Relaxed point defects in Zr2TiO6 (P42/mnm)

Each is one defect in a periodic cell, named by the atoms that it adds and removes. Nearby atoms may have rearranged, and its site needn't be the most stable one. Unless it was free, the lattice is the bulk crystal's, which may come from another functional.

Ga in place of one Ti atom (GaO48Ti7Zr16, charge -1), loosely relaxed in r2SCAN:
72
Lattice="-9.5525 0 0 0 -9.5525 0 -4.7763 -4.7763 9.4725" pbc="T T T"
Ga 0 -9.549 0.001
O -8.129 -8.128 0.001
O -6.187 -6.187 -0.001
O -1.408 -6.181 0.001
Ti -4.775 -4.773 0
Ti 0.001 -4.776 0
O -3.362 -3.362 0
O -6.182 -1.406 0.001
Ti -4.776 0.001 0
O -5.68 -8.642 1.497
O -0.921 -8.632 1.521
O -8.645 -5.678 1.498
O -3.866 -5.684 1.491
O -5.684 -3.866 1.494
O -0.907 -3.87 1.496
O -8.633 -0.92 1.514
O -3.871 -0.905 1.497
Zr -7.181 -7.177 1.572
Zr -2.367 -7.186 1.589
Zr -7.186 -2.366 1.589
Zr -2.372 -2.369 1.575
Zr -9.549 -9.551 3.136
Zr -4.774 -4.775 3.147
O -6.251 -11.029 3.247
Zr -4.78 -9.548 3.156
O -8.068 -8.072 3.247
O -3.306 -8.068 3.247
O -6.253 -6.256 3.244
O -11.035 -6.245 3.247
Zr -9.555 -4.772 3.157
O -8.075 -3.3 3.247
O -3.293 -3.297 3.245
O -11.031 -11.035 3.251
Ti -11.94 -11.938 4.737
Ti -7.164 -11.939 4.736
O -8.57 -10.533 4.739
O -3.797 -10.529 4.731
O -10.534 -8.569 4.734
O -5.753 -8.572 4.741
Ti -7.164 -7.163 4.737
Ti -2.39 -7.16 4.737
O -8.574 -5.754 4.731
O -3.794 -5.756 4.739
O -10.531 -3.797 4.742
O -5.757 -3.793 4.733
O -11.034 -11.029 6.23
O -6.252 -11.026 6.225
O -8.074 -8.069 6.226
O -3.294 -8.08 6.226
O -11.023 -6.256 6.225
O -6.259 -6.253 6.222
O -8.077 -3.298 6.225
O -3.297 -3.291 6.224
Zr -4.773 -9.555 6.316
Zr -9.555 -9.547 6.324
Zr -9.547 -4.778 6.316
Zr -4.78 -4.769 6.339
Zr -11.955 -11.957 7.902
Zr -7.144 -11.958 7.882
Zr -11.961 -7.14 7.883
Zr -7.147 -7.15 7.897
O -10.456 -13.421 7.975
O -5.697 -13.406 7.959
O -13.421 -10.456 7.976
O -8.643 -10.459 7.976
O -10.461 -8.64 7.981
O -5.683 -8.648 7.975
O -13.409 -5.694 7.952
O -8.647 -5.683 7.976
O -8.145 -12.92 9.471
O -12.921 -8.144 9.471
O -6.199 -6.199 9.471

Ga in place of one Ti atom (GaO48Ti7Zr16, charge +1), loosely relaxed in r2SCAN:
72
Lattice="-9.5525 0 0 0 -9.5525 0 -4.7763 -4.7763 9.4725" pbc="T T T"
O -3.379 -8.145 0.028
O -1.435 -6.18 0.015
Ti -4.758 -4.753 0.026
Ga -0.287 -9.56 0.097
O -3.384 -3.399 0.052
O -6.17 -1.411 0.05
O -5.713 -8.643 1.49
O -0.925 -8.552 1.538
O -8.623 -5.775 1.474
O -3.946 -5.699 1.506
O -5.765 -3.904 1.488
O -0.875 -3.889 1.501
O -8.731 -0.904 1.509
O -3.828 -0.9 1.497
Zr -2.428 -7.141 1.613
Zr -2.316 -2.359 1.603
Zr -7.283 -2.339 1.575
Zr -6.967 -7.024 1.737
Zr -4.759 -9.595 3.149
Zr -9.524 -4.826 3.142
Zr -4.768 -4.665 3.141
O -11.012 -11.012 3.243
O -6.274 -11.032 3.228
Zr -9.552 -9.468 3.158
O -8.014 -8.045 3.234
O -3.271 -3.282 3.223
O -3.34 -8.042 3.271
O -11.07 -6.228 3.269
O -6.186 -6.222 3.324
O -8.091 -3.3 3.258
Ti -7.222 -11.873 4.735
O -8.574 -10.495 4.734
O -3.778 -10.513 4.736
O -8.532 -5.771 4.736
O -10.516 -3.812 4.726
O -5.766 -3.765 4.731
Ti -11.898 -2.436 4.717
O -10.558 -8.574 4.762
O -5.756 -8.599 4.755
Ti -7.135 -7.226 4.81
Ti -2.476 -7.091 4.762
O -3.822 -5.703 4.764
O -11.012 -11.058 6.225
O -6.259 -11.035 6.238
O -8.076 -8.086 6.229
O -11.012 -6.255 6.22
O -8.082 -3.276 6.214
O -3.312 -3.27 6.157
Zr -4.738 -9.579 6.329
Zr -9.582 -9.541 6.313
O -3.361 -7.983 6.308
O -6.206 -6.298 6.284
Zr -9.504 -4.804 6.315
Zr -4.885 -4.662 6.301
Zr -11.871 -11.949 7.818
Zr -7.189 -11.93 7.903
Zr -11.838 -7.153 7.916
Zr -7.179 -7.223 7.912
O -5.812 -13.483 7.98
O -10.393 -13.411 7.959
O -13.425 -10.547 7.999
O -8.686 -10.46 7.989
O -5.711 -8.711 7.988
O -10.456 -8.623 7.979
O -8.651 -5.732 7.986
O -13.127 -5.305 8.032
O -12.921 -13.614 8.854
O -11.023 -11.025 9.442
O -12.954 -8.106 9.409
O -6.192 -6.257 9.433
Ti -9.537 -14.324 9.47
Ti -4.789 -9.584 9.462
